Relaxed point defects in YHS2 (P21/m)

Each is one defect in a periodic cell, named by the atoms that it adds and removes. Nearby atoms may have rearranged, and its site needn't be the most stable one. Unless it was free, the lattice is the bulk crystal's, which may come from another functional.

One Y vacancy (H12S24Y11, charge -3), loosely relaxed in r2SCAN:
47
Lattice="5.3838 -8.3648 0.0185 -7.7809 0 6.7891 -8.3705 0 -6.8446" pbc="T T T"
S -7.226 -1.369 -6.534
Y -8.201 -3.086 -4.622
S -5.575 -7.339 -3.895
S -5.521 -3.138 -3.941
S -8.257 -5.236 -2.921
S -2.861 -1.06 -2.886
S -2.864 -5.083 -2.807
S -8.252 -1.183 -2.799
Y -5.487 -5.255 -2.236
Y -0.236 -5.257 -2.213
Y -10.86 -1.015 -2.227
Y -5.607 -1.02 -2.237
H 3.111 -7.293 -1.233
H -2.511 -7.427 -0.616
H -7.867 -7.33 -0.558
S -11.892 -3.101 -0.467
H -2.472 -3.101 -0.459
H -13.237 -2.98 -0.489
S -6.532 -7.303 -0.412
S -1.184 -7.307 -0.439
H -7.794 -3.316 -0.421
S -6.456 -3.126 -0.41
S -1.132 -3.15 -0.386
S -9.613 -4.874 0.264
S 1.107 -5.297 0.401
S -4.24 -1.049 0.387
S -9.653 -0.944 0.434
H -8.415 -5.422 0.522
H 2.444 -5.443 0.462
S -4.239 -5.263 0.45
H -13.799 -0.838 0.508
H -2.919 -0.804 0.497
H -2.906 -5.37 0.577
H -8.322 -1.059 0.563
Y -5.248 -7.313 2.222
Y 0.203 -7.313 2.207
Y -10.625 -3.168 2.172
Y -5.203 -3.119 2.152
S -7.833 -7.314 2.892
S -2.499 -7.317 2.894
S -7.88 -3.118 2.876
S -2.545 -3.144 2.887
S -5.266 -5.163 3.917
S -5.266 -1.052 3.899
Y -2.536 -5.243 4.685
Y -7.931 -1.019 4.669
S -3.551 -7.31 6.3

One interstitial S atom (H12S25Y12, charge -2), loosely relaxed in r2SCAN:
49
Lattice="5.3838 -8.3648 0.0185 -7.7809 0 6.7891 -8.3705 0 -6.8446" pbc="T T T"
S -7.246 -1.044 -6.368
Y -2.847 -7.34 -4.627
Y -8.244 -3.103 -4.645
S -5.506 -7.392 -3.931
S -0.134 -7.378 -3.891
S -5.533 -3.085 -3.919
S -2.939 -5.251 -2.915
S -8.27 -5.215 -2.95
S -8.226 -1.038 -2.833
Y -5.571 -5.26 -2.255
Y -0.148 -5.273 -2.129
Y -5.508 -1.053 -2.088
Y -10.924 -1.028 -2.021
H -2.434 -7.564 -0.559
H -7.913 -7.326 -0.61
H 2.971 -7.333 -0.559
H -13.347 -3.16 -0.587
H -2.387 -3.244 -0.609
H -7.754 -2.92 -0.596
S -1.153 -7.162 -0.454
S -6.468 -3.305 -0.495
S -1.063 -3.06 -0.458
S -6.592 -7.147 -0.445
S -12.017 -3.246 -0.426
H -2.772 -1.055 0.222
S -9.656 -5.238 0.404
S -4.267 -5.202 0.378
S -4.105 -1.05 0.403
S -9.81 -1.046 0.449
H -2.933 -5.343 0.47
S 1.136 -5.236 0.476
H -8.321 -5.093 0.48
H 2.472 -5.332 0.583
H -13.72 -1.055 0.74
H -8.015 -1.079 0.935
S -6.826 -1.061 1.719
Y -5.259 -7.317 2.107
Y -10.661 -3.101 2.1
Y -5.233 -3.092 2.145
Y 0.13 -7.368 2.154
S -2.633 -7.023 2.928
S -8.058 -3.421 2.899
S -2.513 -3.068 2.943
S -5.31 -5.2 3.918
S -10.641 -1.025 3.893
S -5.157 -1.028 4.111
Y -7.892 -1.04 4.307
Y -2.575 -5.147 4.696
S -3.473 -7.35 6.353

One interstitial Y atom (H12S24Y13, charge +3), loosely relaxed in r2SCAN:
49
Lattice="5.3838 -8.3648 0.0185 -7.7809 0 6.7891 -8.3705 0 -6.8446" pbc="T T T"
S -7.166 -0.972 -6.307
Y -2.772 -7.263 -4.599
Y -8.167 -3.065 -4.643
S -5.467 -7.316 -3.928
S -5.474 -3.16 -3.927
S -2.783 -5.204 -2.854
S -8.189 -5.101 -2.79
S -8.254 -1.005 -2.77
Y -5.431 -1.064 -2.285
Y -11.112 -1.054 -2.214
Y -0.068 -5.271 -2.129
Y -5.411 -5.232 -2.144
H -8.829 -1.054 -1.132
H -7.795 -3.434 -0.704
H -2.337 -6.88 -0.557
H 2.949 -7.326 -0.534
H -7.832 -7.159 -0.488
H -13.263 -3.359 -0.545
S -11.938 -3.14 -0.465
S -6.501 -3.139 -0.456
H -2.411 -3.015 -0.509
S -1.08 -7.361 -0.391
S -6.493 -7.283 -0.445
S -1.091 -3.248 -0.366
S 4.279 -7.335 -0.339
S -9.571 -1.114 0.266
S -4.15 -5.405 0.435
S -4.381 -1.324 0.387
S -9.58 -5.24 0.458
S 1.206 -5.103 0.465
H -8.244 -5.25 0.614
H 2.534 -5.242 0.631
H -2.862 -5.047 0.632
H -13.614 -1.112 0.586
H -3.365 -0.6 0.919
Y -7.139 -1.071 1.305
Y -5.218 -7.403 2.132
Y -10.618 -3.188 2.113
Y 0.332 -6.987 2.314
Y -4.988 -3.466 2.267
S -2.451 -7.37 2.939
S -7.863 -7.316 2.883
S -7.829 -3.153 2.897
S -2.453 -3.181 2.951
S -5.325 -1.05 3.697
S -10.547 -1.094 3.869
S -5.186 -5.41 4.005
Y -2.49 -5.24 4.774
Y -7.926 -1.096 4.857

One interstitial H atom (H13S24Y12, charge +1), loosely relaxed in r2SCAN:
49
Lattice="5.3838 -8.3648 0.0185 -7.7809 0 6.7891 -8.3705 0 -6.8446" pbc="T T T"
S -7.242 -1.024 -6.386
Y -8.263 -3.14 -4.703
Y -2.889 -7.428 -4.544
S -0.165 -7.313 -3.962
S -5.539 -7.359 -3.949
S -5.543 -3.101 -3.945
S -8.298 -5.233 -2.968
S -2.901 -5.244 -2.932
S -8.296 -1.087 -2.864
S -2.895 -0.97 -2.833
Y -5.592 -5.236 -2.238
Y -0.18 -5.239 -2.177
Y -10.97 -1.047 -2.197
Y -5.55 -1.02 -2.16
H -7.746 -2.778 -0.73
H -7.86 -7.562 -0.615
H -2.509 -7.254 -0.581
S -6.556 -7.262 -0.46
H 3.052 -7.059 -0.463
H -13.178 -3.349 -0.49
S -6.476 -3.139 -0.477
H -2.507 -3.077 -0.518
S -1.173 -7.312 -0.443
S -11.844 -3.185 -0.42
S -1.167 -3.155 -0.435
H -9.219 -3.664 0.127
H -8.13 -5.284 0.341
S -9.452 -4.999 0.254
S -4.313 -5.252 0.375
S 1.118 -5.237 0.422
S -9.659 -1.18 0.42
S -4.247 -1.033 0.422
H -2.971 -5.22 0.458
H 2.45 -5.216 0.6
H -13.694 -1.15 0.567
H -8.35 -0.929 0.609
H -2.918 -0.88 0.557
Y -5.277 -7.318 2.126
Y 0.117 -7.338 2.146
Y -5.242 -3.112 2.153
Y -10.674 -3.055 2.299
S -2.564 -7.375 2.836
S -7.928 -3.134 2.872
S -2.555 -3.113 2.859
S -5.296 -5.237 3.889
S -5.289 -1.045 3.93
Y -2.604 -5.249 4.505
Y -7.937 -1.061 4.647
S -3.407 -7.291 6.427

H in place of one Y atom (H13S24Y11, charge -2), loosely relaxed in r2SCAN:
48
Lattice="5.3838 -8.3648 0.0185 -7.7809 0 6.7891 -8.3705 0 -6.8446" pbc="T T T"
S -7.259 -1.331 -6.479
Y -8.194 -3.178 -4.719
S -5.516 -3.11 -3.925
S -5.573 -7.353 -3.845
H -8.258 -0.06 -3.76
S -8.246 -5.22 -2.932
S -2.868 -5.115 -2.831
S -8.225 -1.048 -2.847
Y -5.475 -5.253 -2.224
Y -0.228 -5.251 -2.237
Y -11.022 -0.999 -2.173
Y -5.434 -0.999 -2.18
H 3.11 -7.249 -1.211
H -2.465 -7.444 -0.572
H -7.903 -7.29 -0.479
H -13.283 -3.047 -0.453
S -6.563 -7.269 -0.388
S -1.136 -7.302 -0.427
H -7.806 -3.316 -0.426
S -1.123 -3.178 -0.402
S -11.936 -3.122 -0.442
S -6.474 -3.054 -0.435
H -2.464 -3.142 -0.439
S -9.589 -4.836 0.234
S -4.244 -5.261 0.43
S 1.138 -5.307 0.406
S -4.188 -1.064 0.416
S -9.664 -0.967 0.398
H -8.393 -5.387 0.493
H 2.477 -5.409 0.509
H -2.908 -5.328 0.547
H -8.328 -1.078 0.497
H -2.862 -0.845 0.525
H -13.821 -0.834 0.586
Y -5.205 -3.14 2.147
Y -5.233 -7.297 2.198
Y 0.209 -7.325 2.203
Y -10.608 -3.19 2.168
S -7.811 -7.356 2.902
S -2.489 -7.325 2.888
S -7.873 -3.112 2.866
S -2.495 -3.112 2.912
S -5.256 -5.167 3.901
S -10.59 -1.07 3.9
S -5.297 -1.056 3.922
Y -2.547 -5.242 4.681
Y -7.922 -1.025 4.689
S -3.539 -7.303 6.302
